Relaxed point defects in Cu2BeSiTe4 (I-4)

Each is one defect in a periodic cell, named by the atoms that it adds and removes. Nearby atoms may have rearranged, and its site needn't be the most stable one. Unless it was free, the lattice is the bulk crystal's, which may come from another functional.

One interstitial H atom (Be6Cu12HSi6Te24, charge +1), loosely relaxed in r2SCAN+rVV10:
49
Lattice="2.9318 -8.7954 -5.7434 2.9318 8.7954 -5.7434 8.7954 -2.9318 5.7434" pbc="T T T"
Cu 5.849 -2.96 -8.607
Si 8.746 -0.026 -8.625
Cu 5.856 2.909 -8.609
Te 4.423 -4.468 -7.128
Te 7.274 -1.451 -7.122
Te 4.424 1.41 -7.125
Be 5.849 -5.892 -5.768
Be 5.849 -0.02 -5.767
Be 11.707 -0.034 -5.752
Cu 2.937 -2.953 -5.739
Cu 8.783 -2.952 -5.733
Be 5.852 5.828 -5.716
Te 4.428 -7.301 -4.366
Te 7.264 -4.465 -4.373
Te 13.133 -4.465 -4.354
Te 4.444 -1.448 -4.361
Te 10.294 -1.443 -4.362
Te 7.251 1.417 -4.358
Te 4.426 4.41 -4.347
Cu 8.8 -5.866 -2.895
Si 5.881 -2.944 -2.891
Si 11.73 -2.94 -2.885
Cu 2.938 -0.027 -2.873
Cu 8.795 0.004 -2.891
Si 5.843 2.92 -2.861
Si 11.8 2.872 -2.774
Cu 8.715 5.869 -2.827
Te 10.221 -10.247 -1.385
Te 7.379 -7.405 -1.429
Te 4.357 -4.358 -1.387
Te 10.235 -4.382 -1.403
Te 7.364 -1.508 -1.398
Te 4.353 1.481 -1.385
Te 10.207 1.486 -1.365
Te 7.347 4.323 -1.361
Te 1.535 -1.513 -1.344
Be 8.823 -2.928 -0.1
Cu 5.867 -5.846 -0.027
Cu 5.86 -0.025 0.008
Cu 11.715 -0.035 0.018
Be 8.781 2.911 0.006
Cu 11.715 5.834 0.019
H 7.108 -6.036 0.84
Te 10.206 -7.384 1.379
Te 10.193 -1.552 1.389
Te 4.326 -1.508 1.385
Te 7.37 1.475 1.383
Te 7.451 -4.28 1.5
Si 8.788 -0.022 2.865

One interstitial H atom (Be6Cu12HSi6Te24, charge -1), relaxed in r2SCAN+rVV10:
49
Lattice="2.9318 -8.7954 -5.7434 2.9318 8.7954 -5.7434 8.7954 -2.9318 5.7434" pbc="T T T"
Cu 5.885 -0.002 -11.373
Si 8.79 0.029 -8.58
Cu 5.799 -3.009 -8.518
Te 4.282 -4.592 -7.24
Te 7.268 -1.42 -7.12
Te 4.455 1.442 -7.139
Be 5.784 -5.789 -5.823
Cu 2.977 -2.98 -5.805
Cu 2.969 2.98 -5.769
Cu 8.782 -2.904 -5.712
Be 5.853 0.007 -5.743
Be 11.693 0.023 -5.682
Te 7.24 -4.419 -4.371
Te 4.434 -1.44 -4.371
Te 4.472 -7.253 -4.332
Te 13.147 -4.452 -4.307
Te 10.277 -1.408 -4.304
Te 7.269 1.449 -4.35
Te 4.448 4.477 -4.344
Cu 2.935 -5.82 -2.875
Cu 8.743 -5.808 -2.862
Si 5.873 -2.904 -2.87
Si 11.725 -2.927 -2.857
Cu 2.943 -0.026 -2.88
Si 5.833 2.94 -2.865
Cu 8.774 0.036 -2.828
Cu 8.763 5.894 -2.802
Te 10.227 -4.365 -1.389
Te 4.359 -4.313 -1.366
Te 7.365 -1.489 -1.351
Te 4.299 1.54 -1.411
Te 10.211 1.555 -1.362
Te 7.326 4.371 -1.38
Te 7.365 -7.341 -1.341
Te 1.504 -1.471 -1.348
Te 10.153 -10.259 -1.204
Cu 5.871 -5.806 0.049
Be 2.941 -2.888 0.025
Be 8.859 -2.92 -0.012
Cu 5.834 0.077 -0.033
Be 8.776 2.984 0.003
Te 10.312 -1.529 1.324
Te 7.309 1.625 1.341
Te 10.202 -7.319 1.398
Te 7.394 -4.298 1.428
Te 4.361 -1.447 1.412
H 7.461 -1.223 1.674
Si 8.38 -0.375 2.522
Si 8.797 -5.828 2.897
